Crystal record: NaBaIn2GaP4 (P-42m)

This crystal was modelled from NaSrIn3P4 (P-43m; itself a randomly generated crystal) by replacing Sr by Ba, then replacing 33.3% of the In by Ga in an ordered pattern.

Method
Structure relaxed by PBE in the program VASP. Also run on that structure: rSCAN (GPAW). Relaxed separately: the machine-learned potential PET-MAD-S 1.6.

Computing times, on virtual CPUs of a shared server
Method | k-points | One run
PBE (VASP) | 5×5×5 | not given
rSCAN (GPAW) | 5×5×5 | 3.6 min on 4 CPUs
PET-MAD-S 1.6 | n/a | under 1 s on 1 CPU
One run is the wall time to compute the 9-atom cell from scratch, at fixed geometry with those k-points, plus any analysis of its bands, orbitals and charges, which differs between methods.

The density of states is a broadened average over interpolated bands, and can be 20% or more from the value at the Fermi level itself. The orbitals' densities at the program's own Fermi level add up to more than the PBE density of states. Two such values in three are over 10% too low, and some by half. The formation energy's elemental references include orthorhombic P.

Structure
The crystal is tetragonal (P-42m). Its primitive cell in extended XYZ format, in Å:
9
Lattice="-6.5038 0 0 0 0 6.0901 0 6.5038 0" pbc="T T T"
Na -3.252 3.252 3.045
P -1.798 4.706 1.502
P -4.706 1.798 1.502
P -4.706 4.706 4.588
P -1.798 1.798 4.588
Ba 0 0 0
Ga -3.252 3.252 0
In -3.252 0 3.045
In 0 3.252 3.045

Stability
At 0 K, PET-MAD-S 1.6 finds it unstable against strain.

Properties
Property | Method and value
Formation energy (eV/atom) | PBE gives −0.215, PET-MAD-S 1.6 gives −0.342
Volume per atom (Å³) | PBE gives 28.62, PET-MAD-S 1.6 gives 27.74
Density of states within 0.4 eV of E_F (states/eV per atom) | PBE gives 0.10, rSCAN gives 0.06

It has no band gap in PBE.